Relaxed surfaces of Cr3Mn2 (I4/mmm)

Miller indices refer to the conventional cell with roughly a = 2.9 Å, c = 14.4 Å. A slab's termination, or an adsorbate's site, needn't be the most stable one. Unless it was free, the lattice is the bulk crystal's, which may come from another functional.

A (105) slab (30 Cr and 20 Mn atoms), relaxed in r2SCAN+rVV10:
50
Lattice="2.9785 0 0 0 21.4338 0 0 0 22.888" pbc="T T F"
Mn 1.489 0.034 7.086
Mn 0 10.751 7.086
Cr 0 2.191 7.211
Mn 1.489 4.332 7.152
Cr 0 6.476 7.225
Cr 1.489 8.605 7.181
Cr 1.489 12.908 7.211
Mn 0 15.049 7.152
Cr 1.489 17.193 7.225
Cr 0 19.322 7.181
Cr 0 0.054 9.305
Mn 1.489 2.209 9.326
Cr 0 4.34 9.313
Cr 1.489 6.462 9.317
Mn 0 8.616 9.289
Cr 1.489 10.771 9.305
Mn 0 12.926 9.326
Cr 1.489 15.057 9.313
Cr 0 17.179 9.317
Mn 1.489 19.333 9.289
Cr 0 2.227 11.45
Cr 1.489 4.351 11.438
Mn 0 6.484 11.433
Cr 1.489 8.647 11.444
Cr 1.489 12.944 11.45
Cr 0 15.068 11.438
Mn 1.489 17.201 11.433
Cr 0 19.364 11.444
Mn 1.489 0.094 11.455
Mn 0 10.811 11.455
Cr 0 0.116 13.572
Cr 1.489 2.238 13.575
Mn 0 4.369 13.562
Cr 1.489 6.524 13.583
Mn 0 8.679 13.599
Cr 1.489 10.833 13.572
Cr 0 12.955 13.575
Mn 1.489 15.086 13.562
Cr 0 17.24 13.583
Mn 1.489 19.396 13.599
Cr 1.489 0.102 15.663
Mn 0 2.246 15.736
Cr 1.489 4.387 15.677
Cr 1.489 8.69 15.707
Cr 0 10.818 15.663
Mn 1.489 12.963 15.736
Cr 0 15.104 15.677
Cr 0 19.407 15.707
Mn 0 6.544 15.802
Mn 1.489 17.261 15.802

A (001) slab (6 Cr and 4 Mn atoms), relaxed in r2SCAN+rVV10:
10
Lattice="2.9785 0 0 0 2.9785 0 0 0 28.1632" pbc="T T F"
Cr 1.489 1.489 7.073
Mn 0 0 8.612
Cr 1.489 1.489 10.221
Mn 0 0 11.771
Cr 1.489 1.489 13.33
Cr 0 0 14.833
Mn 1.489 1.489 16.392
Cr 0 0 17.942
Mn 1.489 1.489 19.552
Cr 0 0 21.091

A (107) slab (36 Cr and 24 Mn atoms), relaxed in r2SCAN+rVV10:
60
Lattice="2.9785 0 0 0 25.9292 0 0 0 24.5581" pbc="T T F"
Cr 1.489 11.117 7.137
Cr 0 24.082 7.137
Mn 1.489 0.309 7.489
Mn 0 13.273 7.489
Cr 0 2.453 7.907
Cr 1.489 15.417 7.907
Mn 1.489 4.597 8.189
Mn 0 17.561 8.189
Cr 0 6.709 8.612
Cr 1.489 19.674 8.612
Cr 1.489 8.784 8.963
Cr 0 21.748 8.963
Mn 0 10.904 9.276
Mn 1.489 23.868 9.276
Cr 0 0.034 9.663
Cr 1.489 12.999 9.663
Mn 1.489 2.161 9.999
Mn 0 15.126 9.999
Cr 0 4.269 10.336
Cr 1.489 17.233 10.336
Cr 1.489 6.361 10.677
Cr 0 19.326 10.677
Mn 0 8.497 11.025
Mn 1.489 21.461 11.025
Cr 1.489 10.605 11.428
Cr 0 23.57 11.428
Mn 0 12.705 11.786
Mn 1.489 25.669 11.786
Cr 0 1.846 12.121
Cr 1.489 14.811 12.121
Cr 1.489 3.933 12.437
Cr 0 16.898 12.437
Mn 0 6.039 12.772
Mn 1.489 19.004 12.772
Cr 1.489 8.139 13.131
Cr 0 21.104 13.131
Mn 0 10.247 13.533
Mn 1.489 23.212 13.533
Cr 1.489 12.383 13.881
Cr 0 25.347 13.881
Cr 1.489 1.511 14.222
Cr 0 14.475 14.222
Mn 0 3.619 14.559
Mn 1.489 16.583 14.559
Cr 1.489 5.746 14.895
Cr 0 18.71 14.895
Mn 0 7.841 15.282
Mn 1.489 20.805 15.282
Cr 1.489 9.96 15.595
Cr 0 22.925 15.595
Cr 0 12.035 15.946
Cr 1.489 24.999 15.946
Mn 0 1.183 16.369
Mn 1.489 14.148 16.369
Cr 1.489 3.327 16.651
Cr 0 16.292 16.651
Mn 0 5.471 17.069
Mn 1.489 18.435 17.069
Cr 1.489 7.627 17.422
Cr 0 20.591 17.422

A (1 1 10) slab (54 Cr and 36 Mn atoms), relaxed in r2SCAN+rVV10:
90
Lattice="4.2122 0 0 0 26.0997 0 0 0 24.2773" pbc="T T F"
Mn 0 0.712 7.186
Mn 0 5.942 7.234
Cr 0 11.199 7.211
Mn 0 13.761 7.186
Mn 0 18.991 7.234
Cr 0 24.249 7.211
Cr 0 3.373 7.258
Cr 0 8.573 7.26
Cr 0 16.422 7.258
Cr 0 21.623 7.26
Cr 2.106 1.675 8.44
Mn 2.106 4.34 8.425
Cr 2.106 9.487 8.444
Mn 2.106 12.143 8.385
Cr 2.106 14.724 8.44
Mn 2.106 17.39 8.425
Cr 2.106 22.537 8.444
Mn 2.106 25.193 8.385
Cr 2.106 6.901 8.461
Cr 2.106 19.951 8.461
Mn 0 10.45 9.614
Mn 0 23.499 9.614
Cr 0 0.02 9.671
Mn 0 2.654 9.665
Cr 0 5.242 9.692
Cr 0 7.824 9.661
Cr 0 13.069 9.671
Mn 0 15.704 9.665
Cr 0 18.292 9.692
Cr 0 20.874 9.661
Mn 2.106 0.954 10.911
Cr 2.106 3.546 10.905
Cr 2.106 6.136 10.906
Mn 2.106 8.759 10.876
Cr 2.106 11.373 10.894
Mn 2.106 14.004 10.911
Cr 2.106 16.595 10.905
Cr 2.106 19.185 10.906
Mn 2.106 21.808 10.876
Cr 2.106 24.423 10.894
Cr 0 1.829 12.14
Cr 0 4.423 12.138
Mn 0 7.037 12.121
Cr 0 9.651 12.139
Cr 0 14.879 12.14
Cr 0 17.472 12.138
Mn 0 20.087 12.121
Cr 0 22.701 12.139
Mn 0 12.265 12.157
Mn 0 25.315 12.157
Cr 2.106 0.116 13.372
Cr 2.106 2.706 13.372
Mn 2.106 5.297 13.366
Cr 2.106 7.928 13.383
Mn 2.106 10.543 13.401
Cr 2.106 13.166 13.372
Cr 2.106 15.756 13.372
Mn 2.106 18.347 13.366
Cr 2.106 20.978 13.383
Mn 2.106 23.593 13.401
Cr 0 1.01 14.585
Mn 0 3.598 14.613
Cr 0 6.232 14.606
Cr 0 11.477 14.617
Cr 0 14.06 14.585
Mn 0 16.647 14.613
Cr 0 19.282 14.606
Cr 0 24.527 14.617
Mn 0 8.852 14.664
Mn 0 21.902 14.664
Cr 2.106 4.577 15.837
Cr 2.106 9.814 15.834
Cr 2.106 12.4 15.816
Cr 2.106 17.627 15.837
Cr 2.106 22.864 15.834
Cr 2.106 25.45 15.816
Mn 2.106 1.912 15.852
Mn 2.106 7.158 15.893
Mn 2.106 14.962 15.852
Mn 2.106 20.208 15.893
Mn 0 0.31 17.044
Cr 0 2.879 17.02
Cr 0 10.729 17.017
Mn 0 13.36 17.044
Cr 0 15.929 17.02
Cr 0 23.778 17.017
Mn 0 5.54 17.091
Cr 0 8.102 17.066
Mn 0 18.59 17.091
Cr 0 21.152 17.066

A (118) slab (48 Cr and 32 Mn atoms), relaxed in r2SCAN+rVV10:
80
Lattice="4.2122 0 0 0 22.8365 0 0 0 25.6532" pbc="T T F"
Cr 0 3.807 7.246
Mn 0 1.083 7.432
Mn 2.106 12.584 7.556
Cr 0 21.322 7.725
Cr 2.106 9.92 7.785
Cr 2.106 7.221 8.033
Cr 0 18.669 8.046
Mn 0 15.985 8.279
Mn 2.106 4.693 8.447
Cr 2.106 2.14 8.585
Mn 0 10.952 8.848
Cr 0 13.478 8.757
Mn 2.106 22.386 8.784
Cr 2.106 19.716 9.116
Cr 0 8.301 9.17
Cr 2.106 17.119 9.412
Cr 0 5.757 9.46
Mn 0 3.189 9.728
Mn 2.106 14.583 9.664
Cr 0 0.584 9.978
Cr 2.106 11.952 10.073
Mn 2.106 9.361 10.245
Mn 0 20.794 10.185
Cr 0 18.181 10.505
Cr 2.106 6.768 10.573
Cr 2.106 4.197 10.89
Cr 0 15.598 10.851
Mn 2.106 1.631 11.122
Mn 0 13.014 11.218
Cr 0 10.415 11.448
Cr 2.106 21.852 11.371
Mn 2.106 19.238 11.616
Mn 0 7.817 11.684
Cr 2.106 16.63 11.923
Cr 0 5.216 11.989
Cr 0 2.637 12.266
Cr 2.106 14.048 12.269
Mn 0 0.052 12.549
Mn 2.106 11.46 12.629
Cr 0 20.278 12.795
Cr 2.106 8.843 12.859
Mn 0 17.661 13.025
Mn 2.106 6.233 13.105
Cr 2.106 3.648 13.388
Cr 0 15.072 13.384
Cr 2.106 1.069 13.665
Cr 0 12.49 13.731
Mn 0 9.883 14.037
Mn 2.106 21.304 13.97
Cr 2.106 18.706 14.206
Cr 0 7.269 14.283
Mn 2.106 16.107 14.435
Mn 0 4.653 14.532
Cr 0 2.087 14.764
Cr 2.106 13.523 14.802
Cr 2.106 10.939 15.149
Cr 0 22.352 15.081
Mn 0 19.76 15.408
Mn 2.106 8.327 15.468
Cr 0 17.169 15.581
Cr 2.106 5.7 15.675
Mn 2.106 3.095 15.926
Mn 0 14.537 15.989
Cr 2.106 0.527 16.194
Cr 0 12.001 16.242
Cr 0 9.405 16.537
Cr 2.106 20.82 16.484
Mn 2.106 18.169 16.805
Mn 0 6.735 16.87
Cr 2.106 15.642 16.896
Cr 0 4.144 17.068
Mn 0 1.591 17.207
Mn 2.106 13.136 17.374
Cr 2.106 10.452 17.608
Cr 0 21.9 17.62
Cr 2.106 7.799 17.929
Cr 0 19.2 17.868
Mn 0 16.536 18.098
Mn 2.106 5.202 18.221
Cr 2.106 2.479 18.408
